Relaxed structures from a DFT study of a vacancy of C next to a vacancy of Si in SiC (F-43m); 3C polytype

They can include metastable forms, forms that only their symmetry keeps from distorting, and reference structures, such as a clean host or a free molecule. Many lattices were held, and may come from another functional. Learned potentials proposed many of the starting structures, and made any amorphous part.

A supercell with the defect (107 C and 107 Si atoms, charge -1, net moment 1 μB), relaxed in HSE06:
214
Lattice="0 13.0701 0 -13.0701 0 0 0 0 13.0701" pbc="T T T"
Si -0.001 0.001 -0.001
Si -6.536 2.179 0
Si -2.181 2.179 0
Si -8.713 4.354 -0.001
Si -4.358 4.356 0.005
Si -10.89 6.535 0
Si -6.535 6.533 0.004
Si -2.177 6.535 0.002
Si -8.713 8.713 0.002
Si -4.356 8.715 0.002
Si 0.001 8.713 0.001
Si -10.891 10.892 0
Si -2.18 10.894 0
C -11.982 1.088 1.088
C -7.625 1.085 1.084
C -3.268 1.09 1.087
C -9.805 3.264 1.084
C -5.446 3.267 1.089
C -1.087 3.269 1.082
C -11.986 5.446 1.084
C -7.624 5.445 1.088
C -3.264 5.448 1.085
C -9.801 7.624 1.09
C -5.442 7.626 1.088
C -1.089 7.625 1.09
C -11.98 9.802 1.09
C -7.623 9.803 1.088
C -3.267 9.803 1.09
C -9.802 11.979 1.089
C -5.446 11.975 1.083
C -1.09 11.981 1.089
Si -10.89 0 2.18
Si -6.532 0.001 2.179
Si -2.182 0.002 2.18
Si -8.709 2.176 2.179
Si -4.358 2.18 2.191
Si -0.003 2.177 2.178
Si -10.896 4.353 2.174
Si -6.536 4.352 2.187
Si -2.176 4.352 2.175
Si -8.712 6.53 2.183
Si -4.358 6.527 2.179
Si 0 6.535 2.18
Si -10.889 8.712 2.181
Si -6.534 8.713 2.178
Si -2.179 8.713 2.18
Si -8.711 10.892 2.181
Si -4.356 10.892 2.182
Si 0 10.892 2.179
C -9.804 1.086 3.266
C -5.454 1.08 3.256
C -1.091 1.088 3.267
C -11.985 3.265 3.265
C -7.627 3.261 3.259
C -3.249 3.28 3.251
C -9.814 5.44 3.256
C -5.438 5.445 3.259
C -1.091 5.446 3.269
C -11.98 7.624 3.269
C -7.617 7.629 3.261
C -3.268 7.621 3.27
C -9.8 9.799 3.269
C -5.445 9.794 3.276
C -1.09 9.801 3.268
C -11.981 11.979 3.267
C -7.625 11.978 3.268
C -3.269 11.981 3.269
Si -8.705 0.011 4.365
Si -4.361 0.015 4.358
Si -0.003 0 4.358
Si -10.89 2.177 4.361
Si -6.512 2.217 4.392
Si -2.192 2.181 4.356
Si -8.712 4.332 4.357
Si -4.39 4.324 4.377
Si 0 4.355 4.357
Si -10.886 6.529 4.358
Si -6.528 6.508 4.354
Si -2.183 6.533 4.361
Si -13.068 8.713 4.357
Si -8.71 8.704 4.36
Si -4.352 8.702 4.365
Si -10.889 10.892 4.358
Si -6.534 10.894 4.361
Si -2.18 10.894 4.357
C -7.738 5.544 5.33
C -11.986 1.085 5.445
C -7.626 1.095 5.445
C -5.392 3.233 5.375
C -9.81 3.261 5.444
C -1.092 3.269 5.446
C -11.981 5.445 5.446
C -1.09 7.623 5.447
C -11.982 9.802 5.447
C -7.62 9.795 5.449
C -3.27 9.799 5.449
C -9.802 11.978 5.445
C -5.447 11.983 5.447
C -1.09 11.976 5.447
C -3.261 1.088 5.455
C -3.276 5.438 5.458
C -9.806 7.628 5.453
C -5.45 7.594 5.472
Si -10.891 0 6.538
Si -6.538 0.021 6.532
Si -2.185 0.006 6.529
Si -4.413 2.224 6.496
Si 0 2.179 6.534
Si -10.883 4.352 6.534
Si -2.179 4.357 6.532
Si -13.066 6.533 6.535
Si -8.714 6.506 6.541
Si -4.33 6.535 6.544
Si -10.891 8.712 6.535
Si -6.532 8.708 6.537
Si -2.177 8.714 6.532
Si -8.709 10.894 6.536
Si -4.36 10.899 6.534
Si -0.002 10.891 6.534
Si -8.677 2.218 6.56
C -9.814 1.08 7.616
C -5.451 1.102 7.62
C -1.097 1.097 7.624
C -11.981 3.267 7.624
C -3.291 3.298 7.614
C -9.809 5.444 7.632
C -1.088 5.447 7.625
C -11.982 7.625 7.627
C -7.597 7.594 7.62
C -3.267 7.621 7.637
C -9.793 9.794 7.625
C -5.445 9.8 7.625
C -1.093 9.8 7.627
C -11.986 11.974 7.624
C -7.623 11.983 7.623
C -3.27 11.983 7.625
C -7.692 3.232 7.679
Si -8.712 0.015 8.709
Si -4.371 0.016 8.699
Si -0.002 0.004 8.711
Si -10.879 2.18 8.712
Si -6.574 2.222 8.659
Si -2.193 2.19 8.71
Si -8.691 4.322 8.68
Si -13.065 4.356 8.712
Si -4.346 4.373 8.725
Si -10.89 6.527 8.711
Si -6.525 6.536 8.743
Si -2.165 6.538 8.717
Si -13.068 8.715 8.713
Si -8.704 8.702 8.718
Si -4.353 8.723 8.717
Si -10.888 10.892 8.713
Si -6.536 10.899 8.71
Si -2.181 10.898 8.71
C -11.983 1.09 9.802
C -7.615 1.086 9.81
C -3.274 1.097 9.797
C -9.819 3.279 9.82
C -5.457 3.297 9.78
C -1.094 3.271 9.799
C -11.984 5.448 9.806
C -7.611 5.438 9.794
C -3.268 5.461 9.802
C -9.799 7.62 9.802
C -5.432 7.623 9.804
C -1.087 7.628 9.806
C -11.979 9.802 9.803
C -7.62 9.799 9.8
C -3.266 9.805 9.804
C -9.8 11.981 9.801
C -5.445 11.983 9.8
C -1.092 11.983 9.801
Si -10.89 0.002 10.888
Si -6.54 0.005 10.886
Si -2.183 0.005 10.887
Si -8.714 2.18 10.878
Si -4.361 2.19 10.877
Si 0 2.179 10.889
Si -10.894 4.352 10.893
Si -6.537 4.356 10.891
Si -2.178 4.354 10.892
Si -13.068 6.535 10.892
Si -8.709 6.533 10.887
Si -4.352 6.539 10.906
Si -10.889 8.713 10.891
Si -6.538 8.715 10.894
Si -2.177 8.717 10.893
Si -8.712 10.894 10.89
Si -4.359 10.898 10.888
Si 0 10.894 10.89
C -9.803 1.088 11.979
C -5.446 1.096 11.973
C -1.092 1.09 11.978
C -11.988 3.269 11.983
C -7.624 3.268 11.978
C -3.271 3.271 11.976
C -9.8 5.446 11.979
C -5.445 5.447 11.982
C -1.092 5.449 11.978
C -11.98 7.625 11.981
C -7.623 7.623 11.979
C -3.263 7.629 11.983
C -9.801 9.801 11.98
C -5.443 9.801 11.977
C -1.089 9.804 11.981
C -11.981 11.981 11.98
C -7.622 11.976 11.98
C -3.269 11.983 11.978
Si -8.712 0 13.067
Si -4.358 0.004 13.068
Si -10.892 2.177 13.067
Si -0.002 4.355 13.068
Si -6.535 10.891 13.068
